Relaxed structures from a DFT study of a free-standing (001) film of 6 cation layers cut from tetragonal (P42/nmc) Hf0.5Zr0.5O2; indexed on a 3.6 × 3.6 × 5.2 Å cell, Hf and Zr in alternate planes, at +3% biaxial strain, bare

They can include metastable forms, forms that only their symmetry keeps from distorting, and reference structures, such as a clean host or a free molecule. Many lattices were held, and may come from another functional. Learned potentials proposed many of the starting structures, and made any amorphous part.

A bulk crystal (Hf0.5Zr0.5O2), relaxed in r2SCAN+rVV10 with the lattice of the film's plane held:
{"group": "Pban", "origin": 2, "cell": {"a": 5.123, "b": 5.215, "c": 5.215}, "sites": [["Hf", "2b", 0.25, 0.75, 0], ["O", "8m", 0.0542, 0.5059, 0.2497], ["Zr", "2d", 0.25, 0.25, 0.5]]}

A film (6 Hf, 24 O and 6 Zr atoms), relaxed in r2SCAN+rVV10:
36
Lattice="5.2147 0 0 0 5.2151 0 0 0 29.1" pbc="T T F"
O 2.186 1.208 6.991
O 4.801 3.831 7.066
Hf 0.948 2.467 7.859
Zr 3.521 5.086 7.884
O 4.629 1.405 8.715
O 2.047 3.946 8.659
O 1.712 1.693 9.675
O 4.28 4.327 9.832
Hf 0.181 0.686 10.564
Zr 2.784 3.19 10.655
O 1.485 4.567 11.342
O 3.91 1.611 11.631
O 1.224 1.815 12.199
O 3.727 4.034 12.48
Zr 2.388 0.326 13.086
Hf 4.972 2.713 13.383
O 1.086 4.228 13.954
O 3.898 1.17 14.298
O 1.314 1.437 14.802
O 4.126 3.595 15.145
Hf 0.24 5.11 15.716
Zr 2.824 2.281 16.014
O 1.485 3.789 16.619
O 3.988 0.792 16.901
O 1.301 0.996 17.468
O 3.727 3.255 17.758
Zr 2.427 4.631 18.445
Hf 5.03 1.92 18.535
O 0.932 3.494 19.268
O 3.499 0.913 19.425
O 0.583 1.201 20.384
O 3.165 3.874 20.441
Hf 4.264 0.138 21.241
Zr 1.692 2.734 21.215
O 0.411 3.99 22.033
O 3.026 1.397 22.109

A film (6 Hf, 24 O and 6 Zr atoms), relaxed in r2SCAN+rVV10:
36
Lattice="5.2147 0 0 0 5.2151 0 0 0 29.1" pbc="T T F"
O 5.083 3.675 6.997
O 2.226 1.034 7.32
Zr 3.828 4.961 7.862
Hf 1.041 2.412 8.134
O 2.558 3.653 8.6
O 4.659 1.299 9.014
O 4.96 3.992 9.559
O 1.764 1.673 10.038
Zr 3.449 2.847 10.44
Hf 0.54 0.247 10.808
O 2.2 4.283 11.184
O 4.171 1.328 11.745
O 4.577 3.879 12.116
O 1.299 0.953 12.674
Zr 2.993 4.99 13.04
Hf 0.063 2.384 13.443
O 1.754 3.538 13.783
O 3.71 1.278 14.387
O 4.132 3.937 14.716
O 0.843 1.659 15.287
Zr 2.529 2.833 15.652
Hf 4.814 0.235 16.053
O 1.288 4.279 16.407
O 3.268 1.351 16.982
O 3.668 3.903 17.362
O 0.403 0.972 17.881
Zr 2.045 4.975 18.291
Hf 4.37 2.379 18.649
O 0.814 3.554 19.065
O 2.894 1.217 19.534
O 3.166 3.902 20.095
O 0.048 1.556 20.468
Zr 1.546 2.804 21.008
Hf 3.982 0.254 21.185
O 0.329 4.192 21.78
O 2.726 1.487 22.103

A film (6 Hf, 24 O and 6 Zr atoms), relaxed in r2SCAN+rVV10 with its symmetry held:
36
Lattice="5.2147 0 0 0 5.2151 0 0 0 28.8" pbc="T T F"
O 1.245 1.302 6.994
O 3.97 3.913 6.994
Zr 2.607 0 7.782
Hf 0 2.608 7.967
O 3.779 1.344 8.733
O 1.436 3.871 8.733
O 1.133 1.377 9.594
O 4.082 3.838 9.594
Zr 2.607 2.608 10.387
Hf 0 0 10.614
O 3.777 1.255 11.435
O 1.437 3.96 11.435
O 1.165 1.253 12.164
O 4.05 3.962 12.164
Zr 2.607 0 13.052
Hf 0 2.608 13.172
O 3.916 1.287 14.069
O 1.299 3.929 14.069
O 1.299 1.321 14.731
O 3.916 3.894 14.731
Hf 0 0 15.628
Zr 2.607 2.608 15.748
O 4.05 1.355 16.636
O 1.165 3.86 16.636
O 1.437 1.353 17.365
O 3.777 3.862 17.365
Hf 0 2.608 18.186
Zr 2.607 0 18.413
O 4.082 1.23 19.206
O 1.133 3.985 19.206
O 1.436 1.263 20.067
O 3.779 3.952 20.067
Hf 0 0 20.833
Zr 2.607 2.608 21.018
O 3.97 1.305 21.806
O 1.245 3.91 21.806

A film (6 Hf, 24 O and 6 Zr atoms), relaxed in r2SCAN+rVV10:
36
Lattice="5.2147 0 0 0 5.2151 0 0 0 29.1" pbc="T T F"
O 4.577 3.54 6.993
O 1.77 0.912 7.212
Zr 3.315 4.816 7.845
Hf 0.569 2.238 8.06
O 1.993 3.557 8.614
O 4.205 1.142 8.937
O 4.385 3.858 9.587
O 1.325 1.449 9.914
Zr 2.885 2.734 10.452
Hf 0.022 0.142 10.751
O 1.578 4.062 11.274
O 3.701 1.228 11.669
O 3.996 3.79 12.172
O 0.878 0.98 12.531
Zr 2.416 4.87 13.082
Hf 4.8 2.285 13.396
O 1.097 3.6 13.985
O 3.321 1.128 14.29
O 3.533 3.782 14.804
O 0.57 1.375 15.111
Zr 1.945 2.682 15.833
Hf 4.423 0.078 15.881
O 0.704 4.107 16.651
O 3.448 1.586 16.86
O 3.489 4.307 17.552
O 1.058 1.794 17.71
Hf 4.96 3.19 18.447
Zr 2.442 0.615 18.575
O 1.157 4.355 19.299
O 3.964 1.67 19.434
O 4.107 4.028 20.337
O 1.648 1.352 20.468
Hf 0.425 5.115 21.168
Zr 3.097 2.508 21.277
O 1.658 3.851 22.029
O 4.363 1.235 22.107
